Relaxed surfaces of ZrRh2Cu (P4/mmm)

Miller indices refer to the conventional cell with roughly a = 4.1 Å, c = 3.7 Å. A slab's termination, or an adsorbate's site, needn't be the most stable one. Unless it was free, the lattice is the bulk crystal's, which may come from another functional.

A (111) slab (7 Cu, 14 Rh and 7 Zr atoms), relaxed in r2SCAN:
28
Lattice="5.4338 0 0 2.4676 4.8412 0 0 0 28.4613" pbc="T T F"
Cu 1.495 0.916 7.535
Rh 4.24 0.904 7.544
Rh 2.731 3.367 7.544
Zr 5.418 3.32 7.585
Zr 2.947 1.806 9.712
Rh 5.669 1.821 9.74
Rh 4.197 4.224 9.74
Cu 6.908 4.232 9.751
Zr 0.49 0.3 12.01
Rh 3.204 0.303 11.978
Rh 1.725 2.717 11.978
Cu 4.44 2.72 11.99
Cu 1.982 1.214 14.231
Rh 4.698 1.214 14.231
Rh 3.215 3.635 14.231
Zr 5.932 3.635 14.231
Zr 3.473 2.128 16.452
Rh 6.193 2.125 16.483
Cu 7.425 4.549 16.471
Rh 4.706 4.553 16.483
Zr 1.016 0.623 18.749
Rh 3.728 0.607 18.722
Rh 2.234 3.045 18.722
Cu 4.957 3.037 18.71
Cu 2.468 1.512 20.927
Rh 5.157 1.524 20.917
Rh 3.7 3.902 20.917
Zr 6.446 3.95 20.876

A (100) slab (4 Cu, 8 Rh and 4 Zr atoms), relaxed in r2SCAN with the first 8 atoms held:
16
Lattice="3.6618 0 0 0 4.0147 0 0 0 29.0513" pbc="T T F"
Zr 0 0 11.515
Rh 1.831 2.007 11.515
Rh 1.831 0 13.522
Cu 0 2.007 13.522
Zr 0 0 15.529
Rh 1.831 2.007 15.529
Rh 1.831 0 17.537
Cu 0 2.007 17.537
Rh 1.831 2.007 7.545
Zr 0 0 7.555
Rh 1.831 0 9.479
Cu 0 2.007 9.515
Rh 1.831 2.007 19.544
Zr 0 0 19.554
Rh 1.831 0 21.483
Cu 0 2.007 21.48

A (101) slab (6 Cu, 12 Rh and 6 Zr atoms), relaxed in r2SCAN with the first 8 atoms held:
24
Lattice="4.0147 0 0 0 5.4338 0 0 0 29.8799" pbc="T T F"
Zr 0 1.969 12.911
Rh 0 4.686 12.911
Cu 2.007 0.486 14.264
Rh 2.007 3.203 14.264
Rh 0 1.72 15.616
Zr 0 4.437 15.616
Rh 2.007 0.237 16.969
Cu 2.007 2.954 16.969
Zr 0 2.451 7.614
Rh 0 5.196 7.627
Rh 2.007 3.681 8.727
Cu 2.007 0.983 8.83
Rh 0 2.218 10.156
Zr 0 4.939 10.222
Rh 2.007 0.742 11.55
Cu 2.007 3.451 11.542
Zr 0 1.464 18.336
Rh 0 4.178 18.319
Rh 2.007 2.715 19.655
Cu 2.007 5.429 19.662
Rh 0 1.224 21.048
Zr 0 3.943 21.006
Cu 2.007 2.37 22.214
Rh 2.007 5.135 22.219

A (110) slab (12 Cu, 24 Rh and 12 Zr atoms), relaxed in r2SCAN:
48
Lattice="5.6776 0 0 0 7.3236 0 0 0 32.0328" pbc="T T F"
Rh 1.449 5.493 7.7
Rh 4.228 5.493 7.7
Zr 0 3.713 8.939
Zr 0 7.272 8.939
Cu 2.839 3.671 8.991
Cu 2.839 7.315 8.991
Rh 1.417 1.831 10.253
Rh 4.26 1.831 10.253
Rh 1.401 5.493 10.388
Rh 4.276 5.493 10.388
Cu 0 0.019 11.748
Cu 0 3.642 11.748
Zr 2.839 0.022 11.776
Zr 2.839 3.64 11.776
Rh 1.407 1.831 13.169
Rh 4.271 1.831 13.169
Rh 1.426 5.493 13.178
Rh 4.252 5.493 13.178
Zr 0 3.681 14.603
Cu 2.839 3.664 14.598
Zr 0 7.304 14.603
Cu 2.839 7.321 14.598
Rh 1.414 1.831 15.998
Rh 4.263 1.831 15.998
Rh 1.424 5.493 16.035
Rh 4.253 5.493 16.035
Cu 0 0.002 17.435
Zr 2.839 0.019 17.43
Zr 2.839 3.642 17.43
Cu 0 3.66 17.435
Rh 1.413 1.831 18.854
Rh 4.265 1.831 18.854
Rh 1.432 5.493 18.864
Rh 4.245 5.493 18.864
Zr 0 3.684 20.256
Cu 2.839 3.681 20.284
Zr 0 7.301 20.256
Cu 2.839 7.304 20.284
Rh 1.438 1.831 21.645
Rh 4.24 1.831 21.645
Rh 1.422 5.493 21.78
Rh 4.256 5.493 21.78
Cu 0 0.009 23.042
Cu 0 3.653 23.042
Zr 2.839 0.052 23.093
Zr 2.839 3.61 23.093
Rh 1.39 1.831 24.333
Rh 4.288 1.831 24.333
